Relaxed structures from a DFT study of the aqueous cleavage of the P-O bond of PO(OH)2-OPO(OH)2 (a cluster model of phosphosilicate glass) by acid hydrolysis with H3O⁺; 3 further explicit waters

They can include metastable forms and fragments. Learned potentials proposed many of the starting structures.

The reactants' complex (13 H, 11 O and 2 P atoms, charge +1, singlet), relaxed in B3LYP-D4 in a continuum of water:
26
pbc="F F F"
O 0.53 -2.037 -0.421
P 1.488 -0.809 -0.439
O 2.243 -0.683 0.91
O 2.412 -0.853 -1.597
O 0.556 0.49 -0.444
P -0.662 1.149 -1.254
O -1.743 0.031 -1.386
O -1.133 2.272 -0.308
O -0.241 1.644 -2.587
O 1.887 0.67 -3.576
O -1.355 1.643 2.111
O -1.79 -1.554 0.727
O 0.618 -0.199 2.874
H 1.652 -0.516 1.724
H 1 1.098 -3.255
H -1.249 2.008 0.706
H -0.671 0.98 2.367
H 1.704 0.156 -4.385
H -2.21 1.221 2.295
H 2.161 0.012 -2.831
H -0.315 -1.951 0.122
H -1.903 -0.534 -0.57
H -1.783 -1.093 1.583
H -2.446 -2.266 0.806
H 1.061 0.143 3.669
H 0.187 -1.023 3.16

The products' complex (13 H, 11 O and 2 P atoms, charge +1, singlet), relaxed in B3LYP-D4 in a continuum of water:
26
pbc="F F F"
O 0.158 0.357 1.643
P -0.706 1.579 1.478
O -0.428 2.338 0.15
O -0.441 2.715 2.528
O -2.217 1.222 1.616
P -1.847 -1.822 -0.265
O -2.453 -3.264 -0.414
O -0.575 -1.983 0.644
O -2.864 -0.903 0.315
O 2.583 0.207 0.988
O -1.373 -1.443 -1.708
O 2.591 0.007 -1.566
O -0.007 0.788 -1.89
H -0.271 1.751 -0.669
H -0.611 2.487 3.46
H -0.264 -1.127 1.066
H -0.153 1.234 -2.74
H 2.622 0.097 -0.034
H 1.586 0.286 1.277
H -2.513 0.379 1.118
H -0.856 -0.577 -1.793
H 2.958 -0.596 1.395
H 2.753 -0.896 -1.889
H 3.272 0.56 -1.987
H 0.951 0.535 -1.87
H -1.895 -3.931 -0.853

An intermediate (13 H, 11 O and 2 P atoms, charge +1, singlet), relaxed in B3LYP-D4 in a continuum of water:
26
pbc="F F F"
O 1.896 0.424 2.479
P 1.401 1.415 1.484
O 2.522 2.115 0.645
O 0.559 2.583 2.095
O 0.465 0.724 0.431
P -0.159 -0.823 0.14
O 0.552 -0.935 -1.259
O 0.505 -1.534 1.375
O -1.645 -0.323 0.231
O 2.588 0.795 -1.658
O -0.923 -2.468 -0.218
O -2.489 -2.494 -2.198
O -1.957 2.086 1.411
H 2.68 1.666 -0.243
H -0.429 2.491 1.915
H 1.097 -0.94 1.929
H -2.584 1.998 2.148
H -3.239 -3.096 -2.06
H 2.472 1.378 -2.428
H -1.755 0.602 0.603
H -0.263 -3.175 -0.333
H 3.396 0.287 -1.842
H -1.561 -2.493 -1.044
H -2.054 -2.81 -3.008
H -2.336 2.771 0.833
H 1.26 -0.245 -1.428
